Relaxed structures: Imma BaPbO3(100) on Fm-3m BaF2(110)

1 cell of BaPbO3(100) on 2 of BaF2(110), with [001] along [001]; the film is strained by +2.3% and +0.7% in the plane and −0.9% along its normal. The learned potential PET-MAD placed the film on the substrate, for up to three pairs of terminations. DFT then relaxed up to 6 Å on each side of the interface, with the rest of the substrate held and the rest of the film rigid, and the same atoms of each slab alone.

The interface (34 Ba, 36 F, 48 O and 16 Pb atoms), relaxed in r2SCAN+rVV10:
134
Lattice="0 6.1552 0 -8.7048 0 0 0 0 56" pbc="T T F"
F -6.527 4.73 6.645
F -2.175 4.73 6.645
Ba -4.354 0 6.733
Ba -0.001 0 6.733
F -6.528 1.424 6.655
F -2.176 1.424 6.655
Ba -6.531 3.079 8.71
Ba -2.179 3.079 8.71
F -4.352 1.529 8.79
F 0 1.529 8.79
F -4.354 4.629 8.789
F -0.001 4.629 8.789
Ba -4.354 0.001 10.984
Ba -0.002 0.001 10.984
F -6.53 1.545 10.952
F -2.177 1.545 10.952
F -6.528 4.61 10.952
F -2.176 4.61 10.952
F -4.352 1.539 13.15
F 0 1.539 13.15
Ba -6.529 3.078 13.15
Ba -2.176 3.078 13.15
F -4.352 4.616 13.15
F 0 4.616 13.15
Ba -4.352 0 15.326
Ba 0 0 15.326
F -6.529 1.539 15.326
F -2.176 1.539 15.326
F -6.529 4.616 15.326
F -2.176 4.616 15.326
F -4.352 1.539 17.502
F 0 1.539 17.502
Ba -6.529 3.078 17.502
Ba -2.176 3.078 17.502
F -4.352 4.616 17.502
F 0 4.616 17.502
Ba -0.003 0.009 19.665
F -6.52 1.544 19.697
F -2.19 1.549 19.705
F -6.543 4.606 19.706
F -2.168 4.611 19.698
Ba -4.355 6.146 19.665
F -8.702 1.523 21.819
F -4.364 1.575 21.841
F -4.35 4.632 21.819
F -0.012 4.58 21.842
Ba -6.538 3.075 21.931
Ba -2.185 3.08 21.932
Ba -4.374 0.142 23.941
Ba -0.023 6.012 23.941
F -1.974 1.57 24.104
F -6.325 4.583 24.106
F -6.749 1.576 24.195
F -2.396 4.578 24.195
O -4.278 1.604 26.065
O -8.632 4.552 26.066
Ba -2.03 3 26.611
Ba -6.383 3.155 26.602
O -1.931 0.388 27.398
O -6.283 5.766 27.397
Pb -4.141 0.093 27.465
Pb -8.493 6.063 27.467
O -8.219 1.886 28.277
O -3.863 4.274 28.283
O -4.343 1.208 29.18
O -8.693 4.951 29.184
Pb -8.512 3.085 30.2
Pb -4.16 3.069 30.201
O -1.971 2.726 30.342
O -6.323 3.427 30.347
Ba -2.037 0.01 30.383
Ba -6.386 6.143 30.381
O -8.223 1.536 31.756
O -4.51 1.532 31.754
O -3.873 4.616 31.76
O -0.163 4.613 31.758
O -6.371 5.756 33.248
Pb -8.543 -0.001 33.252
O -2.016 0.393 33.253
Ba -6.37 3.05 33.252
Ba -2.013 3.103 33.252
Pb -4.194 6.154 33.252
O -8.226 1.539 34.746
O -4.515 1.536 34.744
O -3.87 4.613 34.743
O -0.158 4.61 34.741
Ba -6.366 0.025 36.238
O -2.019 2.679 36.234
Pb -8.546 3.076 36.239
Pb -4.191 3.077 36.238
O -6.368 3.471 36.239
Ba -2.018 6.128 36.238
O -8.223 1.536 37.729
O -4.51 1.532 37.727
O -3.873 4.616 37.733
O -0.163 4.613 37.731
Pb -8.543 -0.001 39.225
O -2.016 0.393 39.226
Ba -6.37 3.05 39.225
Ba -2.013 3.103 39.224
O -6.371 5.756 39.221
Pb -4.194 6.154 39.225
O -8.226 1.539 40.719
O -4.515 1.536 40.717
O -3.87 4.613 40.715
O -0.158 4.61 40.713
Ba -6.366 0.025 42.211
O -2.019 2.679 42.207
Pb -8.546 3.076 42.212
Pb -4.191 3.077 42.211
O -6.368 3.471 42.212
Ba -2.018 6.128 42.211
O -8.223 1.536 43.702
O -4.51 1.532 43.7
O -3.873 4.616 43.705
O -0.163 4.613 43.703
Pb -4.218 0.002 45.213
Ba -6.341 3.055 45.185
Ba -1.99 3.096 45.186
Pb -8.568 6.15 45.209
O -2.046 0.362 45.275
O -6.4 5.782 45.261
O -8.303 1.693 46.435
O -3.967 4.441 46.421
O -4.486 1.402 47.034
O -0.125 4.733 47.038
O -2.116 2.75 48.065
O -6.464 3.392 48.077
Ba -2.127 0.04 48.218
Pb -8.603 2.886 48.171
Pb -4.25 3.259 48.165
Ba -6.484 6.106 48.222
O -8.548 1.194 49.32
O -4.191 4.954 49.312

The strained slab of Imma BaPbO3(100) alone (16 Ba, 48 O and 16 Pb atoms), relaxed in r2SCAN+rVV10:
80
Lattice="0 6.1552 0 -8.7048 0 0 0 0 38.4" pbc="T T F"
O -4.18 1.876 7.624
O -8.532 4.279 7.622
Ba -1.908 3.029 8.725
Ba -6.261 3.124 8.724
Pb -4.136 0.189 8.766
Pb -8.489 5.963 8.766
O -1.923 0.296 8.88
O -6.273 5.854 8.882
O -8.267 1.658 9.927
O -3.913 4.493 9.93
O -4.409 1.382 10.509
O -0.059 4.769 10.508
Ba -6.387 0.018 11.741
O -1.984 2.719 11.687
Pb -8.516 3.067 11.721
Pb -4.163 3.086 11.721
O -6.337 3.432 11.685
Ba -2.038 6.135 11.743
O -8.22 1.536 13.226
O -4.508 1.533 13.224
O -3.871 4.617 13.229
O -0.161 4.614 13.228
Pb -8.541 0 14.722
Pb -4.191 0 14.722
O -2.013 0.394 14.723
Ba -6.368 3.051 14.721
Ba -2.011 3.104 14.721
O -6.369 5.757 14.717
O -8.223 1.54 16.216
O -4.513 1.536 16.214
O -3.868 4.614 16.212
O -0.155 4.611 16.21
Ba -6.363 0.026 17.707
O -2.017 2.68 17.704
Pb -8.544 3.077 17.708
Pb -4.189 3.078 17.708
O -6.366 3.472 17.709
Ba -2.015 6.129 17.708
O -8.22 1.536 19.198
O -4.508 1.533 19.196
O -3.871 4.617 19.202
O -0.161 4.614 19.2
Pb -8.541 0 20.694
Pb -4.191 0 20.695
O -2.013 0.394 20.695
Ba -6.368 3.051 20.694
Ba -2.011 3.104 20.694
O -6.369 5.757 20.69
O -8.223 1.54 22.188
O -4.513 1.536 22.187
O -3.868 4.614 22.185
O -0.155 4.611 22.183
Ba -6.363 0.026 23.68
O -2.017 2.68 23.677
Pb -8.544 3.077 23.681
Pb -4.189 3.078 23.681
O -6.366 3.472 23.682
Ba -2.015 6.129 23.68
O -8.22 1.536 25.171
O -4.508 1.533 25.169
O -3.871 4.617 25.175
O -0.161 4.614 25.173
Pb -4.216 0.003 26.683
O -2.044 0.363 26.745
Ba -6.339 3.056 26.655
Ba -1.988 3.097 26.656
O -6.398 5.783 26.73
Pb -8.566 6.151 26.678
O -8.3 1.694 27.904
O -3.965 4.442 27.891
O -4.483 1.403 28.503
O -0.123 4.734 28.507
O -2.114 2.751 29.534
O -6.462 3.393 29.546
Pb -8.601 2.886 29.64
Pb -4.248 3.26 29.635
Ba -2.125 0.04 29.687
Ba -6.482 6.107 29.692
O -8.546 1.195 30.789
O -4.188 4.955 30.781
